Relaxed surfaces of Al4AsSb3 (Pmn21)

Miller indices refer to the conventional cell with roughly a = 8.5 Å, b = 7.4 Å, c = 7.0 Å. A slab's termination, or an adsorbate's site, needn't be the most stable one. Unless it was free, the lattice is the bulk crystal's, which may come from another functional.

A (100) slab (16 Al, 4 As and 12 Sb atoms), relaxed in r2SCAN+rVV10 with the first 16 atoms held:
32
Lattice="7.0095 0 0 0 7.3603 0 0 0 29.2698" pbc="T T F"
Al 3.553 1.073 11.393
Sb 0.885 1.188 11.393
As 4.387 6.113 11.393
Al 6.864 6.099 11.393
Al 3.553 4.957 13.414
Sb 4.392 2.435 13.508
Sb 0.887 4.926 13.53
Al 0.048 2.403 13.624
As 0.882 1.247 15.646
Al 3.359 1.261 15.646
Sb 4.389 6.172 15.646
Al 0.048 6.287 15.646
Al 0.048 2.403 17.667
Sb 4.392 2.435 17.783
Sb 0.887 4.926 17.761
Al 3.553 4.957 17.877
Sb 4.31 6.009 6.933
As 0.82 1.332 7.023
Al 3.09 0.843 7.646
Al 6.752 6.644 7.644
Al 0.06 2.352 9.119
Sb 0.89 4.889 9.24
Sb 4.391 2.466 9.259
Al 3.574 5.021 9.312
Sb 0.906 1.146 19.862
As 4.397 6.134 19.903
Al 3.594 1.141 19.992
Al 6.898 6.032 19.99
Al 3.269 4.572 21.422
Al 6.781 2.851 21.531
Sb 4.329 2.324 22.274
Sb 0.847 5.096 22.307

A (010) slab (16 Al, 4 As and 12 Sb atoms), relaxed in r2SCAN+rVV10:
32
Lattice="7.0095 0 0 0 8.5057 0 0 0 26.5099" pbc="T T F"
Sb 0.772 2.136 6.872
Sb 0.772 6.37 6.872
Al 3.188 2.023 7.747
Al 3.188 6.483 7.747
Al 0.004 0 8.255
As 4.455 0 8.329
Al 0.22 4.253 8.4
Sb 4.493 4.253 8.365
Al 3.605 0 10.684
Sb 0.93 0 10.758
As 0.937 4.253 10.787
Al 3.413 4.253 10.849
Sb 4.458 2.121 12.022
Al 0.118 2.236 11.96
Al 0.118 6.27 11.96
Sb 4.458 6.385 12.022
Al 3.623 2.017 14.55
Sb 0.954 2.132 14.488
Sb 0.954 6.374 14.488
Al 3.623 6.489 14.55
As 4.441 0 15.723
Al 6.918 0 15.661
Al 0.1 4.253 15.826
Sb 4.434 4.253 15.752
Sb 0.988 0 18.145
Al 3.725 0 18.11
As 0.951 4.253 18.181
Al 3.508 4.253 18.255
Al 6.692 2.23 18.763
Al 6.692 6.275 18.763
Sb 4.277 2.117 19.638
Sb 4.277 6.389 19.638

A (110) slab (16 Al, 4 As and 12 Sb atoms), relaxed in r2SCAN+rVV10:
32
Lattice="7.0095 0 0 0 11.2481 0 0 0 24.4257" pbc="T T F"
Sb 4.379 2.483 6.917
Sb 0.891 11.122 7.36
Al 6.821 2.207 7.817
Al 3.339 0.43 8.147
Sb 4.341 6.525 8.141
Al 3.519 4.09 8.887
As 0.979 4.005 9.007
Al 6.724 6.095 9.05
Al 6.943 10.472 9.765
As 4.448 10.384 9.904
Al 3.657 8.031 10.23
Sb 0.958 8.053 10.315
Al 0.134 3.232 11.242
Sb 4.455 3.187 11.234
Sb 0.943 0.733 11.738
Al 3.627 0.678 11.671
Sb 4.448 7.299 12.688
Al 0.122 7.354 12.754
Sb 0.95 4.845 13.192
Al 3.639 4.8 13.184
Sb 4.463 11.227 14.111
Al 0.153 0.001 14.196
As 0.944 8.897 14.521
Al 3.438 8.808 14.661
Al 3.22 1.937 15.375
As 4.484 4.027 15.419
Al 0.014 3.942 15.539
Sb 0.836 1.507 16.284
Al 6.844 7.602 16.278
Al 3.316 5.825 16.608
Sb 4.396 8.158 17.065
Sb 0.875 5.549 17.509

A (120) slab (32 Al, 8 As and 24 Sb atoms), relaxed in r2SCAN+rVV10:
64
Lattice="7.0095 0 0 0 18.5354 0 0 0 27.1897" pbc="T T F"
As 0.883 1.393 7.043
Sb 4.396 4.107 7.144
Al 3.127 1.891 7.728
Sb 0.883 8.722 7.69
Al 6.797 3.345 7.908
Sb 4.383 11.333 8.045
Sb 0.785 15.96 8.419
Al 3.329 9.009 8.615
Al 6.846 10.835 8.815
Al 0.207 18.531 8.964
Sb 4.491 0.048 9.06
Al 3.202 16.304 9.228
Al 3.636 4.949 9.567
Sb 0.943 4.941 9.68
Al 6.937 7.411 9.811
As 4.443 7.281 9.946
Al 3.42 12.144 10.403
As 0.927 12.223 10.504
Al 0.127 14.593 10.62
Sb 4.447 14.589 10.766
Sb 0.936 0.989 11.356
Al 3.609 0.932 11.459
Sb 4.445 3.466 11.659
Al 0.112 3.493 11.77
Al 3.612 8.214 12.099
Sb 0.932 8.295 12.126
Sb 4.44 10.72 12.418
Al 0.107 10.831 12.41
Sb 0.93 15.592 12.974
Al 3.597 15.693 13.059
As 4.444 18.015 13.284
Al 6.925 18.019 13.278
As 0.94 4.423 13.905
Al 3.42 4.419 13.912
Al 0.092 6.746 14.131
Sb 4.435 6.846 14.216
Al 3.612 11.607 14.78
Sb 0.935 11.718 14.772
Sb 4.437 14.143 15.063
Al 0.107 14.225 15.091
Al 3.617 0.41 15.42
Sb 0.941 0.438 15.531
Al 0.105 2.971 15.731
Sb 4.441 2.915 15.834
Sb 0.943 7.85 16.423
Al 3.632 7.846 16.57
As 4.432 10.215 16.686
Al 6.925 10.295 16.786
As 0.939 15.158 17.244
Al 3.432 15.028 17.378
Sb 4.447 17.497 17.51
Al 0.131 17.489 17.623
Al 6.707 6.134 17.961
Sb 0.986 3.856 18.129
Al 3.711 3.907 18.225
Al 3.341 11.603 18.375
Al 6.833 13.429 18.575
Sb 4.29 6.478 18.77
Sb 0.878 11.105 19.145
Al 3.293 0.558 19.281
Al 6.632 2.012 19.462
Sb 4.388 13.717 19.5
Sb 0.891 18.332 20.046
As 4.388 2.51 20.147
